Relaxed structures: P213 OsSi(100) on P3221 SiO2(01-11)

3 cells of OsSi(100) on 2 of SiO2(01-11), with [010] along [2-1-10]; the film is strained by +2.7% and −3.9% in the plane and +0.9% along its normal. The learned potential PET-MAD placed the film on the substrate, for up to three pairs of terminations. DFT then relaxed up to 6 Å on each side of the interface, with the rest of the substrate held and the rest of the film rigid, and the same atoms of each slab alone.

The interface (72 O, 60 Os and 96 Si atoms), relaxed in r2SCAN+rVV10:
228
Lattice="4.874 0 0 0 13.6808 0 0 0 56" pbc="T T F"
O 3.545 5.478 6.615
O 1.108 12.318 6.615
O 1.809 3.472 7.414
O 4.245 10.313 7.414
Si 2.731 4.816 7.729
Si 0.294 11.656 7.729
O 4.761 1.616 7.879
O 2.324 8.456 7.879
Si 1.31 2.265 8.299
Si 3.747 9.106 8.299
O 2.303 0.99 8.428
O 4.74 7.83 8.428
O 1.646 5.864 8.518
O 4.083 12.705 8.518
Si 3.807 0.562 8.585
Si 1.37 7.403 8.585
O 3.58 4.306 9.087
O 1.143 11.146 9.087
O 1.1 2.708 9.86
O 3.537 9.549 9.86
O 4.152 0.84 10.53
O 1.715 7.68 10.53
Si 3.594 4.703 10.618
Si 1.157 11.543 10.618
O 4.586 5.973 10.902
O 2.149 12.813 10.902
Si 0.173 2.236 11.052
Si 2.61 9.077 11.052
O 2.179 5.136 11.253
O 4.616 11.976 11.253
O 4.017 3.386 11.481
Si 1.16 6.329 11.472
O 1.58 10.226 11.481
Si 3.597 13.17 11.472
O 1.107 1.922 12.308
O 3.544 8.762 12.308
O 1.107 6.646 13.048
O 3.544 13.487 13.048
Si 1.132 2.183 13.903
Si 3.569 9.024 13.903
O 4.112 5.115 14.052
O 1.675 11.955 14.052
O 2.092 3.444 14.224
O 4.529 10.285 14.224
Si 0.173 6.402 14.339
Si 2.61 13.242 14.339
O 4.529 2.519 14.454
O 2.092 9.36 14.454
O 1.675 0.849 14.626
O 4.112 7.689 14.626
Si 3.569 3.78 14.774
Si 1.132 10.621 14.774
O 1.107 6.158 15.629
O 3.544 12.998 15.629
O 3.544 4.042 16.37
O 1.107 10.882 16.37
Si 1.132 6.419 17.225
Si 3.569 13.259 17.225
O 1.675 2.51 17.373
O 4.112 9.351 17.373
O 4.529 0.84 17.545
O 2.092 7.68 17.545
Si 2.61 3.797 17.66
Si 0.173 10.638 17.66
O 4.529 6.755 17.775
O 2.092 13.595 17.775
O 1.675 5.085 17.947
O 4.112 11.925 17.947
Si 1.132 1.176 18.096
Si 3.569 8.016 18.096
O 3.544 3.553 18.951
O 1.107 10.393 18.951
O 1.107 1.437 19.691
O 3.544 8.277 19.691
Si 1.135 10.672 20.544
Si 3.561 3.819 20.551
O 1.664 6.729 20.624
O 4.51 5.091 20.825
O 4.144 13.606 20.849
O 2.092 11.927 20.945
Si 0.225 1.221 21.038
Si 2.557 8.039 20.953
O 4.5 10.983 20.979
O 2.077 4.147 21.091
O 1.603 9.306 21.221
O 4.145 2.504 21.282
Si 1.111 5.42 21.39
Si 3.601 12.216 21.47
O 1.22 1.043 22.3
O 3.401 7.866 22.288
O 1.037 5.7 22.967
O 3.732 12.279 23.084
Si 1.456 1.129 23.899
Si 3.415 8.077 23.895
O 1.667 10.873 23.929
O 4.335 4.021 24.238
O 4.478 9.257 24.172
O 2.487 2.309 24.262
Si 0.134 5.497 24.296
Si 2.714 12.03 24.309
O 3.847 6.611 24.404
O 1.935 13.421 24.524
O 0.029 1.396 24.634
O 2.017 8.438 24.632
Si 0.991 9.716 24.92
Si 3.901 2.673 25.006
O 1.078 5.621 25.576
O 3.458 11.714 25.756
Os 0.021 1.828 27.035
Os 0.314 10.701 27.048
Si 2.492 11.695 27.191
Si 2.496 2.632 27.287
Os 0.296 6.247 27.268
Si 2.879 7.116 27.345
Si 0.31 13.12 27.806
Si 0.364 3.975 28.045
Si 0.306 8.528 27.998
Os 2.468 0.379 28.169
Os 2.63 9.421 28.206
Os 2.67 4.888 28.264
Os 3.771 11.854 29.345
Os 3.772 2.653 29.5
Si 1.105 10.813 29.504
Si 1.1 1.667 29.599
Si 1.165 6.269 29.559
Os 3.774 7.27 29.612
Si 3.538 0.301 30.37
Si 3.527 9.465 30.408
Si 3.551 4.847 30.464
Os 1.344 3.832 30.593
Os 1.338 8.427 30.598
Os 1.346 12.956 30.57
Os 0.092 10.701 31.81
Os 0.106 1.544 31.858
Os 0.134 6.116 31.867
Si 2.78 2.555 31.985
Si 2.777 7.127 31.989
Si 2.764 11.695 31.981
Si 0.343 3.962 32.803
Si 0.343 8.522 32.803
Si 0.343 13.082 32.803
Os 2.543 0.414 32.972
Os 2.543 4.974 32.972
Os 2.543 9.534 32.972
Os 3.792 2.694 34.221
Os 3.792 7.254 34.221
Os 3.792 11.814 34.221
Si 1.114 1.676 34.391
Si 1.114 6.237 34.391
Si 1.114 10.797 34.391
Si 3.554 0.282 35.199
Si 3.554 4.843 35.199
Si 3.554 9.403 35.199
Os 1.355 3.829 35.363
Os 1.355 8.389 35.363
Os 1.355 12.949 35.363
Os 0.104 1.553 36.617
Os 0.104 6.114 36.617
Os 0.104 10.674 36.617
Si 2.781 2.564 36.781
Si 2.781 7.124 36.781
Si 2.781 11.684 36.781
Si 0.343 3.962 37.591
Si 0.343 8.522 37.591
Si 0.343 13.082 37.591
Os 2.543 0.414 37.76
Os 2.543 4.974 37.76
Os 2.543 9.534 37.76
Os 3.792 2.694 39.009
Os 3.792 7.254 39.009
Os 3.792 11.814 39.009
Si 1.114 1.676 39.179
Si 1.114 6.237 39.179
Si 1.114 10.797 39.179
Si 3.554 0.282 39.987
Si 3.554 4.843 39.987
Si 3.554 9.403 39.987
Os 1.355 3.829 40.15
Os 1.355 8.389 40.15
Os 1.355 12.949 40.15
Os 0.104 1.553 41.405
Os 0.104 6.114 41.405
Os 0.104 10.674 41.405
Si 2.781 2.564 41.569
Si 2.781 7.124 41.569
Si 2.781 11.684 41.569
Si 0.343 3.962 42.379
Si 0.343 8.522 42.379
Si 0.343 13.082 42.379
Os 2.543 0.414 42.547
Os 2.543 4.974 42.547
Os 2.543 9.534 42.547
Os 3.792 2.694 43.797
Os 3.792 7.254 43.797
Os 3.792 11.814 43.797
Si 1.114 1.676 43.967
Si 1.114 6.237 43.967
Si 1.114 10.797 43.967
Si 3.554 0.282 44.774
Si 3.554 4.843 44.774
Si 3.554 9.403 44.774
Os 1.339 3.83 44.915
Os 1.339 8.39 44.915
Os 1.339 12.95 44.915
Os 0.139 1.559 46.185
Os 0.139 6.119 46.185
Os 0.139 10.679 46.185
Si 2.82 2.585 46.308
Si 2.82 7.146 46.308
Si 2.82 11.706 46.308
Os 2.606 0.406 47.217
Si 0.318 3.943 47.165
Os 2.606 4.967 47.217
Si 0.318 8.504 47.165
Os 2.606 9.527 47.217
Si 0.318 13.064 47.165
Os 3.7 2.594 48.563
Os 3.7 7.155 48.563
Os 3.7 11.715 48.563
Si 1.091 1.693 48.702
Si 1.091 6.253 48.702
Si 1.091 10.814 48.702
Os 1.251 3.983 49.414
Os 1.251 8.543 49.414
Os 1.251 13.103 49.414
Si 3.71 0.277 49.467
Si 3.71 4.837 49.467
Si 3.71 9.397 49.467

The strained slab of P213 OsSi(100) alone (60 Os and 60 Si atoms), relaxed in r2SCAN+rVV10:
120
Lattice="4.874 0 0 0 13.6808 0 0 0 35.84" pbc="T T F"
Si 2.786 2.528 6.782
Si 2.787 7.088 6.782
Si 2.786 11.648 6.782
Os 0.308 1.738 6.856
Os 0.309 6.298 6.856
Os 0.308 10.858 6.856
Si 0.248 4.015 7.516
Si 0.248 8.576 7.516
Si 0.248 13.136 7.516
Os 2.581 0.3 7.713
Os 2.581 4.861 7.713
Os 2.581 9.421 7.713
Si 1.141 1.704 9.099
Os 3.728 2.688 9.071
Si 1.141 6.264 9.099
Os 3.728 7.248 9.071
Si 1.141 10.825 9.099
Os 3.728 11.808 9.07
Si 3.516 0.314 9.96
Si 3.516 4.874 9.96
Si 3.516 9.434 9.96
Os 1.321 3.855 10.115
Os 1.321 8.415 10.115
Os 1.321 12.975 10.115
Os 0.105 1.561 11.385
Os 0.105 6.122 11.385
Os 0.105 10.682 11.385
Si 2.761 2.57 11.52
Si 2.761 7.13 11.52
Si 2.761 11.691 11.52
Si 0.331 3.963 12.337
Si 0.331 8.523 12.337
Si 0.331 13.084 12.337
Os 2.53 0.415 12.505
Os 2.53 4.975 12.505
Os 2.53 9.536 12.505
Os 3.779 2.695 13.755
Os 3.779 7.256 13.755
Os 3.779 11.816 13.755
Si 1.101 1.678 13.925
Si 1.101 6.238 13.925
Si 1.101 10.798 13.925
Si 3.541 0.284 14.732
Si 3.541 4.844 14.732
Si 3.541 9.404 14.732
Os 1.342 3.83 14.896
Os 1.342 8.39 14.896
Os 1.342 12.951 14.896
Os 0.091 1.555 16.151
Os 0.091 6.115 16.151
Os 0.091 10.676 16.151
Si 2.768 2.566 16.315
Si 2.768 7.126 16.315
Si 2.768 11.686 16.315
Si 0.331 3.963 17.125
Si 0.331 8.523 17.125
Si 0.331 13.084 17.125
Os 2.53 0.415 17.293
Os 2.53 4.975 17.293
Os 2.53 9.536 17.293
Os 3.779 2.695 18.543
Os 3.779 7.256 18.543
Os 3.779 11.816 18.543
Si 1.101 1.678 18.713
Si 1.101 6.238 18.713
Si 1.101 10.798 18.713
Si 3.541 0.284 19.52
Si 3.541 4.844 19.52
Si 3.541 9.404 19.52
Os 1.342 3.83 19.684
Os 1.342 8.39 19.684
Os 1.342 12.951 19.684
Os 0.091 1.555 20.939
Os 0.091 6.115 20.939
Os 0.091 10.676 20.939
Si 2.768 2.566 21.103
Si 2.768 7.126 21.103
Si 2.768 11.686 21.103
Si 0.331 3.963 21.913
Si 0.331 8.523 21.913
Si 0.331 13.084 21.913
Os 2.53 0.415 22.081
Os 2.53 4.975 22.081
Os 2.53 9.536 22.081
Os 3.779 2.695 23.331
Os 3.779 7.256 23.331
Os 3.779 11.816 23.331
Si 1.101 1.678 23.501
Si 1.101 6.238 23.501
Si 1.101 10.798 23.501
Si 3.541 0.284 24.308
Si 3.541 4.844 24.308
Si 3.541 9.404 24.308
Os 1.327 3.831 24.448
Os 1.327 8.392 24.448
Os 1.327 12.952 24.448
Os 0.126 1.56 25.718
Os 0.126 6.121 25.718
Os 0.126 10.681 25.718
Si 2.807 2.587 25.841
Si 2.807 7.147 25.841
Si 2.807 11.708 25.841
Si 0.305 3.945 26.698
Si 0.305 8.505 26.698
Si 0.305 13.066 26.698
Os 2.593 0.408 26.75
Os 2.593 4.968 26.75
Os 2.593 9.528 26.75
Os 3.687 2.596 28.097
Os 3.687 7.156 28.097
Os 3.687 11.717 28.097
Si 1.079 1.695 28.236
Si 1.079 6.255 28.236
Si 1.079 10.815 28.236
Os 1.238 3.984 28.947
Os 1.238 8.544 28.947
Os 1.238 13.105 28.947
Si 3.697 0.278 29
Si 3.697 4.839 29
Si 3.697 9.399 29
